Relaxed structures from a DFT study of Ti on In's site in InP (F-43m)

They can include metastable forms and reference structures, such as a clean host or a free molecule. Learned potentials proposed many of the starting structures, and made any amorphous part.

A periodic cell (In127P128Ti, net moment 1 μB), relaxed in DD-r2SCAN (10.3% exact exchange):
256
Lattice="-11.784 11.784 11.784 11.784 -11.784 11.784 11.784 11.784 -11.784" pbc="T T T"
In 11.786 8.863 -8.863
P 7.363 7.365 -7.365
P 13.254 7.383 -7.383
P 10.311 10.314 -7.37
In 5.891 5.891 -5.891
In 11.784 5.904 -5.904
In 8.839 8.84 -5.896
In 8.838 14.726 -5.897
P 7.365 4.419 -4.419
P 13.254 4.427 -4.427
P 4.417 7.361 -4.416
P 10.311 7.368 -4.421
P 7.365 10.31 -4.421
P 4.419 13.257 -4.421
In 11.784 2.951 -2.951
In 5.894 2.945 -2.944
In 17.672 2.947 -2.946
In 2.945 5.887 -2.941
In 8.839 5.893 -2.947
In 14.728 5.895 -2.949
In 5.891 8.837 -2.947
In 11.784 8.84 -2.947
In 2.946 11.784 -2.946
In 8.836 11.784 -2.947
In 5.892 14.731 -2.947
In 2.944 17.681 -2.944
P 7.369 1.473 -1.473
P 13.254 1.475 -1.475
P 19.142 1.474 -1.474
P 4.418 4.412 -1.47
P 10.312 4.421 -1.474
P 16.199 4.42 -1.475
P 1.473 7.363 -1.471
P 7.363 7.363 -1.473
P 13.256 7.367 -1.473
P 4.419 10.311 -1.473
P 10.31 10.311 -1.473
P 1.473 13.257 -1.472
P 7.364 13.257 -1.473
P 4.418 16.205 -1.474
P 1.472 19.155 -1.47
P 1.443 1.414 -1.413
Ti 0 0 0
In 5.895 0 0
In 11.783 0 0
In 17.672 0 0
In 2.942 2.935 -0.003
In 8.84 2.947 0.001
In 14.727 2.947 0
In 20.625 2.934 0.003
In -0.001 5.889 0
In 5.891 5.889 0.002
In 11.783 5.894 0
In 17.676 5.889 -0.001
In 2.947 8.837 0
In 8.836 8.838 0
In -0.001 11.784 0
In 5.891 11.784 0
In 2.947 14.731 0
In -0.001 17.679 0
P 1.443 -1.414 1.414
P 22.124 1.414 1.414
P 7.369 -1.473 1.473
P 13.254 -1.475 1.475
P 19.142 -1.474 1.474
P 4.425 1.474 1.474
P 10.313 1.475 1.475
P 16.198 1.473 1.473
P 1.472 4.413 1.47
P 7.368 4.42 1.475
P 13.255 4.421 1.474
P 19.149 4.412 1.47
P -1.474 7.363 1.472
P 4.418 7.363 1.474
P 10.311 7.367 1.474
P 1.473 10.311 1.473
P 7.364 10.311 1.474
P -1.474 13.257 1.473
P 4.419 13.258 1.474
P 1.473 16.205 1.472
In 5.894 -2.945 2.945
In 17.672 -2.947 2.947
In 2.942 -0.003 2.934
In 8.84 0 2.947
In 14.727 0 2.947
In 20.625 0.003 2.935
In -0.004 2.921 2.921
In 5.895 2.947 2.947
In 17.673 2.945 2.945
In 2.944 5.887 2.944
In 8.839 5.895 2.949
In 14.728 5.893 2.948
In -0.001 8.837 2.944
In 5.892 8.837 2.948
In 11.783 8.84 2.948
In -2.948 11.784 2.947
In 2.946 11.784 2.947
In 8.836 11.784 2.947
In 0 14.731 2.944
In 5.891 14.731 2.947
In -2.945 17.681 2.944
In 2.945 17.682 2.942
In 11.784 -2.951 2.951
In 11.783 2.951 2.951
P 7.365 -4.419 4.419
P 13.254 -4.427 4.427
P 4.417 -1.47 4.412
P 10.312 -1.474 4.421
P 16.199 -1.475 4.421
P 1.472 1.47 4.414
P 7.368 1.475 4.421
P 13.255 1.474 4.421
P 19.149 1.47 4.412
P -1.471 4.401 4.401
P 4.42 4.419 4.419
P 10.313 4.427 4.427
P 16.202 4.419 4.419
P -4.418 7.361 4.417
P 1.472 7.362 4.417
P 7.366 7.367 4.423
P 13.256 7.368 4.422
P -1.473 10.31 4.417
P 4.419 10.311 4.421
P 10.31 10.312 4.421
P -4.421 13.257 4.421
P 1.472 13.258 4.417
P 7.365 13.258 4.421
P -1.473 16.206 4.417
P 4.417 16.207 4.417
In 5.891 -5.891 5.892
In 11.784 -5.904 5.904
In 2.945 -2.942 5.887
In 8.839 -2.948 5.893
In 14.728 -2.949 5.895
In -0.001 0 5.889
In 5.891 0.002 5.889
In 11.783 0 5.894
In 17.676 -0.002 5.889
In 2.944 2.944 5.888
In 8.839 2.949 5.895
In 14.728 2.948 5.893
In -5.893 5.891 5.892
In -0.001 5.88 5.88
In 5.891 5.893 5.893
In 11.783 5.904 5.904
In -2.945 8.835 5.889
In 2.944 8.836 5.891
In 8.838 8.842 5.898
In -5.893 11.782 5.896
In -0.001 11.784 5.89
In 5.892 11.786 5.896
In -2.945 14.732 5.891
In 2.944 14.733 5.889
P 7.363 -7.365 7.365
P 13.254 -7.383 7.383
P 4.417 -4.417 7.361
P 10.311 -4.422 7.368
P 1.473 -1.472 7.363
P 7.363 -1.473 7.363
P 13.256 -1.474 7.367
P -1.474 1.472 7.363
P 4.418 1.474 7.363
P 10.311 1.474 7.367
P -4.418 4.417 7.361
P 1.472 4.416 7.363
P 7.366 4.423 7.368
P 13.256 4.422 7.368
P -7.364 7.365 7.365
P -1.471 7.357 7.357
P 4.418 7.365 7.365
P 10.313 7.383 7.383
P -4.416 10.309 7.364
P 1.471 10.31 7.363
P 7.365 10.314 7.372
P -7.367 13.254 7.372
P -1.472 13.258 7.363
P 4.415 13.259 7.364
P 10.311 13.254 7.371
In 8.839 -5.897 8.84
In 5.891 -2.947 8.837
In 11.784 -2.947 8.84
In 2.947 0 8.837
In 8.836 0 8.838
In -0.001 2.944 8.837
In 5.892 2.947 8.837
In 11.783 2.947 8.84
In -2.945 5.889 8.835
In 2.944 5.891 8.837
In 8.837 5.898 8.843
In -5.889 8.837 8.837
In -0.001 8.833 8.833
In 5.889 8.839 8.84
In -2.944 11.784 8.837
In 2.943 11.784 8.837
In 11.786 -8.863 8.864
In 11.78 8.864 8.864
In -8.842 11.787 8.85
In 8.841 11.781 8.85
P 10.311 -7.371 10.314
P 7.364 -4.421 10.31
P 4.419 -1.473 10.311
P 10.31 -1.473 10.311
P 1.473 1.473 10.311
P 7.364 1.474 10.311
P -1.473 4.417 10.311
P 4.419 4.421 10.311
P 10.31 4.421 10.312
P -4.416 7.364 10.309
P 1.471 7.363 10.31
P 7.365 7.372 10.314
P -7.359 10.31 10.31
P -1.471 10.309 10.309
P 4.414 10.311 10.312
P 10.34 10.37 10.371
In 2.946 -2.946 11.784
In 8.836 -2.947 11.784
In -0.001 0 11.784
In 5.891 0 11.784
In -2.948 2.946 11.784
In 2.946 2.946 11.784
In 8.836 2.947 11.784
In -5.893 5.895 11.783
In -0.001 5.89 11.784
In 5.892 5.895 11.786
In -8.842 8.85 11.787
In -2.944 8.837 11.784
In 2.943 8.837 11.785
In 8.841 8.85 11.781
P 4.419 -4.421 13.257
P 1.473 -1.473 13.258
P 7.364 -1.473 13.258
P -1.474 1.473 13.258
P 4.419 1.473 13.258
P -4.421 4.421 13.257
P 1.472 4.417 13.258
P 7.364 4.421 13.258
P -7.366 7.372 13.254
P -1.472 7.363 13.258
P 4.415 7.364 13.259
P 10.311 7.371 13.254
In 8.837 -5.897 14.726
In 5.892 -2.947 14.731
In 2.947 0 14.731
In 0 2.944 14.732
In 5.891 2.947 14.732
In -2.945 5.891 14.732
In 2.944 5.889 14.733
P 4.418 -1.474 16.205
P 1.473 1.472 16.205
P -1.473 4.416 16.206
P 4.417 4.417 16.207
In 2.944 -2.944 17.681
In -0.001 0 17.679
In -2.945 2.944 17.681
In 2.945 2.942 17.682
P 1.472 -1.47 19.155

A periodic cell (In127P128Ti, charge +1), relaxed in r2SCAN:
256
Lattice="-11.8135 11.8135 11.8135 11.8135 -11.8135 11.8135 11.8135 11.8135 -11.8135" pbc="T T T"
In 11.821 8.868 -8.84
P 7.382 7.384 -7.383
P 10.33 10.34 -7.386
In 5.905 5.904 -5.905
In 11.808 5.901 -5.902
In 8.854 8.855 -5.902
In 14.746 8.868 -5.915
In 11.821 11.794 -5.915
In 8.86 14.763 -5.911
P 7.38 4.427 -4.426
P 13.29 4.429 -4.43
P 4.429 7.375 -4.422
P 10.335 7.382 -4.429
P 7.382 10.337 -4.43
P 4.428 13.291 -4.429
In 11.811 2.952 -2.951
In 17.719 2.955 -2.956
In 8.857 5.904 -2.95
In 14.763 5.916 -2.962
In 5.905 8.858 -2.951
In 2.953 11.813 -2.953
In 8.869 11.81 -2.962
In 5.908 14.766 -2.956
In 2.949 5.898 -2.944
In 11.808 8.855 -2.948
In 2.956 17.729 -2.944
P 7.365 1.474 -1.458
P 13.291 1.478 -1.478
P 19.196 1.477 -1.476
P 4.427 4.411 -1.458
P 10.332 4.427 -1.474
P 16.243 4.438 -1.485
P 1.476 7.384 -1.476
P 7.38 7.379 -1.474
P 13.29 7.384 -1.476
P 4.431 10.338 -1.478
P 10.337 10.337 -1.476
P 7.391 13.29 -1.485
P 4.43 16.243 -1.476
P 1.479 19.215 -1.458
In 0.008 0.02 0.008
In 17.715 0.001 -0.001
In 2.933 2.945 0.008
In 8.86 2.949 0.004
In 14.767 2.958 -0.005
In 5.902 5.907 0.004
In 11.811 5.904 0.001
In 2.952 8.865 -0.001
In 8.857 8.858 0.001
In 14.765 8.859 0.005
In 5.911 11.814 -0.005
In 11.812 11.812 0.005
In 2.954 14.762 -0.001
In 0.004 17.72 0.004
P 7.389 -1.474 1.48
P 19.191 -1.477 1.476
P 10.342 1.477 1.476
P 16.24 1.479 1.474
P 22.144 1.474 1.48
P 1.479 4.436 1.48
P 7.365 4.411 1.479
P 13.291 4.431 1.476
P -1.477 7.384 1.477
P 4.43 7.389 1.476
P 10.328 7.375 1.477
P 1.474 10.339 1.474
P 7.384 10.338 1.476
P 13.287 10.334 1.479
P 4.432 13.287 1.474
P 1.476 16.238 1.476
P -1.459 19.215 1.479
P 4.427 19.191 1.48
P 1.559 -1.394 1.56
P 4.347 1.394 1.56
In 0.008 2.945 2.933
In 17.715 -2.955 2.955
Ti 2.953 0 2.954
In 8.874 0 2.953
In 14.766 0 2.953
In 20.658 0 2.953
In 5.898 2.945 2.974
In 11.818 2.954 2.955
In 17.715 2.954 2.952
In -2.945 5.898 2.95
In 2.953 5.921 2.953
In 8.851 5.898 2.957
In 14.766 5.907 2.953
In -0.002 8.865 2.952
In 5.908 8.865 2.955
In 11.808 8.855 2.953
In -2.954 11.813 2.953
In 2.953 11.813 2.953
In 8.86 11.813 2.953
In -0.002 14.762 2.955
In 5.907 14.762 2.952
In -2.945 17.729 2.957
In 2.953 17.705 2.953
P 4.346 -1.394 4.347
P 1.559 1.394 4.347
P 7.365 -4.412 4.428
P 13.291 -4.431 4.431
P 10.342 -1.477 4.431
P 16.24 -1.479 4.433
P 7.389 1.474 4.427
P 13.292 1.479 4.433
P 19.191 1.477 4.431
P -1.459 4.412 4.428
P 4.427 4.436 4.427
P 10.337 4.43 4.43
P 16.242 4.431 4.431
P -4.422 7.375 4.43
P 1.476 7.389 4.431
P 7.383 7.384 4.43
P 13.288 7.382 4.429
P -1.478 10.338 4.431
P 4.432 10.339 4.433
P 10.335 10.335 4.429
P -4.429 13.291 4.429
P 1.474 13.287 4.433
P 7.384 13.289 4.431
P -1.477 16.243 4.43
P 4.43 16.238 4.431
P 1.479 19.191 4.427
In 11.811 -5.905 5.906
In 14.767 -2.959 5.912
In 8.86 -2.949 5.903
In 5.898 0.02 5.899
In 11.818 0.001 5.908
In 17.715 -0.001 5.908
In 2.973 2.945 5.899
In 8.865 2.958 5.912
In 14.766 2.958 5.912
In -5.905 5.904 5.906
In 0.004 5.907 5.903
In 5.911 5.912 5.912
In 11.814 5.909 5.909
In -2.952 8.858 5.906
In 2.954 8.865 5.908
In 8.862 8.861 5.909
In -0.006 11.814 5.912
In 5.911 11.813 5.912
In -2.956 14.766 5.909
In 2.952 14.762 5.908
In 5.902 17.72 5.903
P 7.38 -7.379 7.381
P 13.29 -7.384 7.383
P 4.427 -4.412 7.365
P 10.332 -4.427 7.381
P 1.479 -1.474 7.39
P 7.364 -1.474 7.365
P 13.291 -1.478 7.385
P -1.459 1.474 7.365
P 4.427 1.474 7.39
P 10.337 1.477 7.383
P -4.426 4.427 7.381
P 1.478 4.412 7.365
P 7.384 4.431 7.385
P 13.29 4.438 7.392
P -7.384 7.384 7.383
P -1.474 7.379 7.381
P 4.43 7.384 7.383
P 10.339 7.386 7.388
P -4.431 10.337 7.383
P 1.475 10.338 7.385
P 7.391 10.337 7.392
P -1.486 13.29 7.392
P 4.431 13.289 7.385
In 11.808 -8.856 8.855
In 8.857 -5.904 8.857
In 11.811 -2.953 8.858
In 5.902 -2.949 8.86
In 2.953 0 8.875
In 8.851 0.003 8.851
In 0.004 2.949 8.86
In 5.911 2.958 8.866
In 11.814 2.955 8.863
In -2.951 5.904 8.857
In 2.956 5.898 8.851
In 8.863 5.91 8.863
In -5.903 8.855 8.855
In 0 8.858 8.858
In 5.908 8.861 8.863
In 11.817 8.864 8.86
In -2.963 11.81 8.869
In 2.953 11.813 8.86
In 8.869 11.817 8.869
In -5.912 14.762 8.86
P 10.335 -7.382 10.336
P 7.38 -4.427 10.332
P 4.43 -1.477 10.342
P 10.328 -1.476 10.329
P 1.476 1.477 10.342
P 7.383 1.477 10.338
P 13.288 1.475 10.336
P -1.474 4.427 10.333
P 4.43 4.43 10.338
P 10.339 4.434 10.34
P -4.429 7.382 10.336
P 1.477 7.375 10.329
P 7.387 7.386 10.34
P -7.387 10.34 10.331
P -1.476 10.337 10.337
P 4.428 10.335 10.336
P 10.355 10.339 10.355
In 8.854 -8.856 11.809
In 5.905 -5.905 11.811
In 11.808 -5.902 11.809
In 8.857 -2.953 11.811
In 5.908 0.001 11.819
In 11.808 0 11.808
In -2.952 2.952 11.811
In 2.954 2.955 11.819
In 8.862 2.955 11.815
In -5.903 5.901 11.809
In 0 5.904 11.811
In 5.908 5.909 11.815
In -8.841 8.868 11.822
In -2.949 8.855 11.809
In 2.953 8.855 11.808
In 8.86 8.864 11.818
In -5.915 11.793 11.822
In 0.004 11.812 11.812
P 7.382 -7.384 13.29
P 4.431 -4.431 13.291
P 7.384 -1.478 13.291
P -1.478 1.478 13.291
P 4.432 1.479 13.293
P 10.335 1.475 13.289
P -4.431 4.429 13.29
P 1.475 4.431 13.291
P 7.391 4.438 13.291
P -1.476 7.384 13.29
P 4.428 7.382 13.289
P 1.479 10.334 13.288
In -5.915 8.868 14.747
In 5.911 -2.959 14.767
In 2.953 0 14.767
In -0.006 2.958 14.767
In 5.911 2.958 14.767
In -2.963 5.916 14.764
In 2.953 5.907 14.767
In 0.004 8.859 14.766
P 4.432 -1.479 16.241
P 1.474 1.479 16.241
P -1.486 4.438 16.243
P 4.431 4.431 16.243
In 2.954 -2.955 17.715
In -0.002 0.001 17.715
In 5.907 -0.001 17.715
In -2.956 2.955 17.719
In 2.952 2.954 17.715
P 1.476 -1.477 19.192
P -1.477 1.477 19.196
P 4.43 1.477 19.192
In 2.953 0 20.659
P 1.479 1.474 22.144

A periodic cell (In127P128Ti, net moment 1 μB), relaxed in r2SCAN:
256
Lattice="-11.8135 11.8135 11.8135 11.8135 -11.8135 11.8135 11.8135 11.8135 -11.8135" pbc="T T T"
In 11.815 8.887 -8.887
P 7.382 7.384 -7.383
P 13.287 7.403 -7.403
P 10.337 10.341 -7.389
In 5.906 5.907 -5.906
In 11.813 5.919 -5.919
In 8.862 8.862 -5.911
In 8.86 14.762 -5.912
P 7.383 4.43 -4.43
P 13.287 4.439 -4.438
P 4.427 7.38 -4.428
P 10.337 7.386 -4.432
P 7.383 10.336 -4.432
P 4.431 13.291 -4.432
In 5.909 2.952 -2.952
In 11.814 2.958 -2.958
In 17.718 2.954 -2.954
In 8.861 5.908 -2.955
In 14.765 5.909 -2.956
In 5.906 8.859 -2.954
In 11.813 8.862 -2.954
In 2.954 11.814 -2.954
In 8.859 11.814 -2.954
In 5.907 14.768 -2.955
In 2.951 17.725 -2.951
In 2.953 5.901 -2.949
P 7.387 1.476 -1.476
P 13.287 1.479 -1.479
P 19.191 1.478 -1.477
P 4.428 4.422 -1.473
P 10.337 4.432 -1.478
P 16.24 4.431 -1.478
P 1.477 7.382 -1.475
P 7.381 7.381 -1.477
P 13.289 7.385 -1.477
P 4.43 10.337 -1.477
P 10.335 10.337 -1.477
P 1.477 13.291 -1.476
P 7.382 13.291 -1.477
P 4.429 16.246 -1.477
P 1.476 19.203 -1.473
P 1.437 1.411 -1.411
Ti -0.002 0 0
In 5.909 0 0
In 11.813 0 0
In 17.717 0 0
In 2.946 2.939 -0.004
In 20.68 2.94 0.004
In 8.862 2.954 0
In 14.764 2.954 0
In 0 5.904 0
In 5.905 5.903 0.002
In 11.813 5.908 0
In 17.721 5.903 -0.002
In 2.954 8.859 0
In 8.858 8.859 0
In 0 11.814 0
In 5.906 11.814 0
In 2.954 14.768 0
In -0.001 17.723 0
P 1.437 -1.411 1.411
P 22.188 1.412 1.412
P 7.387 -1.476 1.477
P 13.287 -1.479 1.479
P 19.191 -1.478 1.478
P 4.434 1.478 1.478
P 10.339 1.479 1.479
P 16.239 1.476 1.476
P 1.476 4.425 1.473
P 7.386 4.431 1.479
P 13.289 4.432 1.478
P 19.198 4.422 1.474
P -1.478 7.382 1.476
P 4.429 7.381 1.478
P 10.337 7.385 1.477
P 1.477 10.337 1.477
P 7.382 10.336 1.477
P -1.478 13.29 1.477
P 4.43 13.291 1.478
P 1.477 16.245 1.476
In 2.946 -0.004 2.94
In 20.679 0.004 2.94
In -0.002 2.927 2.927
In 2.953 17.726 2.949
In 5.909 -2.952 2.952
In 11.814 -2.958 2.959
In 17.718 -2.954 2.954
In 8.862 0 2.955
In 14.764 0 2.954
In 5.908 2.954 2.954
In 11.812 2.958 2.959
In 17.717 2.952 2.952
In 2.951 5.902 2.952
In 8.861 5.909 2.956
In 14.765 5.908 2.955
In -0.001 8.859 2.952
In 5.907 8.859 2.955
In 11.813 8.862 2.955
In -2.955 11.814 2.954
In 2.954 11.813 2.954
In 8.858 11.814 2.954
In 0 14.768 2.952
In 5.906 14.768 2.955
In -2.952 17.725 2.952
P 7.383 -4.43 4.43
P 13.287 -4.438 4.439
P 4.427 -1.473 4.422
P 10.337 -1.478 4.432
P 16.24 -1.478 4.431
P 1.476 1.473 4.425
P 7.386 1.479 4.431
P 13.289 1.478 4.432
P 19.198 1.474 4.422
P -1.474 4.411 4.411
P 4.43 4.43 4.43
P 10.338 4.439 4.439
P 16.243 4.43 4.43
P -4.428 7.379 4.428
P 1.476 7.381 4.428
P 7.385 7.386 4.434
P 13.289 7.386 4.433
P -1.477 10.336 4.429
P 4.431 10.336 4.433
P 10.336 10.338 4.432
P -4.432 13.29 4.433
P 1.476 13.291 4.429
P 7.383 13.291 4.432
P -1.477 16.246 4.428
P 4.427 16.248 4.428
In 5.906 -5.906 5.907
In 11.813 -5.919 5.919
In 8.861 -2.955 5.908
In 14.765 -2.956 5.91
In 2.953 -2.949 5.901
In -0.001 0 5.905
In 5.905 0.002 5.903
In 11.813 0 5.909
In 17.721 -0.002 5.903
In 2.951 2.951 5.902
In 8.861 2.956 5.91
In 14.765 2.955 5.908
In -5.907 5.906 5.907
In -0.001 5.894 5.895
In 5.906 5.907 5.907
In 11.813 5.919 5.919
In -2.953 8.857 5.905
In 2.952 8.858 5.906
In 8.86 8.865 5.913
In -5.908 11.812 5.911
In -0.001 11.813 5.905
In 5.907 11.815 5.911
In -2.953 14.769 5.906
In 2.951 14.77 5.904
P 7.382 -7.384 7.384
P 13.287 -7.402 7.403
P 4.427 -4.428 7.38
P 10.337 -4.432 7.386
P 1.477 -1.475 7.382
P 7.381 -1.477 7.382
P 13.29 -1.477 7.385
P -1.478 1.476 7.382
P 4.429 1.478 7.382
P 10.337 1.477 7.385
P -4.428 4.428 7.38
P 1.476 4.427 7.381
P 7.385 4.434 7.386
P 13.289 4.433 7.387
P -7.383 7.384 7.384
P -1.475 7.375 7.375
P 4.429 7.383 7.384
P 10.339 7.402 7.403
P -4.427 10.335 7.383
P 1.475 10.335 7.382
P 7.385 10.34 7.391
P -7.386 13.287 7.392
P -1.476 13.291 7.382
P 4.426 13.292 7.383
P 10.337 13.287 7.389
In 11.815 -8.886 8.887
In 8.862 -5.911 8.862
In 5.906 -2.955 8.859
In 11.813 -2.954 8.862
In 2.954 0 8.86
In 8.858 0 8.86
In -0.001 2.952 8.859
In 5.907 2.955 8.859
In 11.813 2.955 8.862
In -2.953 5.904 8.858
In 2.952 5.906 8.859
In 8.86 5.912 8.865
In -5.905 8.86 8.86
In -0.001 8.855 8.855
In 5.904 8.861 8.862
In 11.811 8.886 8.887
In -8.868 11.818 8.874
In -2.951 11.813 8.859
In 2.95 11.814 8.859
In 8.866 11.809 8.873
P 10.337 -7.389 10.341
P 7.383 -4.432 10.336
P 4.43 -1.477 10.337
P 10.335 -1.477 10.337
P 1.477 1.477 10.337
P 7.382 1.477 10.337
P -1.477 4.429 10.337
P 4.431 4.432 10.337
P 10.336 4.431 10.338
P -4.428 7.383 10.335
P 1.475 7.382 10.336
P 7.385 7.391 10.34
P -7.379 10.336 10.336
P -1.475 10.334 10.335
P 4.426 10.337 10.337
P 10.375 10.402 10.402
In 2.954 -2.954 11.814
In 8.859 -2.954 11.814
In -0.001 0 11.814
In 5.906 0 11.814
In -2.955 2.954 11.814
In 2.954 2.954 11.814
In 8.858 2.954 11.814
In -5.908 5.911 11.812
In -0.001 5.905 11.814
In 5.907 5.911 11.816
In -8.868 8.874 11.818
In -2.952 8.859 11.814
In 2.95 8.859 11.814
In 8.866 8.874 11.809
P 4.431 -4.432 13.291
P 1.477 -1.477 13.291
P 7.382 -1.477 13.291
P -1.478 1.477 13.291
P 4.43 1.477 13.291
P -4.432 4.433 13.291
P 1.476 4.429 13.291
P 7.383 4.432 13.291
P -7.386 7.392 13.287
P -1.476 7.382 13.292
P 4.426 7.383 13.292
P 10.337 7.389 13.287
In 8.86 -5.912 14.763
In 5.907 -2.955 14.768
In 2.954 0 14.768
In 0 2.952 14.768
In 5.906 2.955 14.769
In -2.953 5.906 14.769
In 2.951 5.904 14.77
P 4.429 -1.478 16.246
P 1.477 1.476 16.245
P -1.477 4.428 16.246
P 4.427 4.428 16.248
In 2.951 -2.951 17.725
In -0.001 0 17.723
In 2.953 2.949 17.726
In -2.952 2.951 17.725
P 1.476 -1.473 19.203
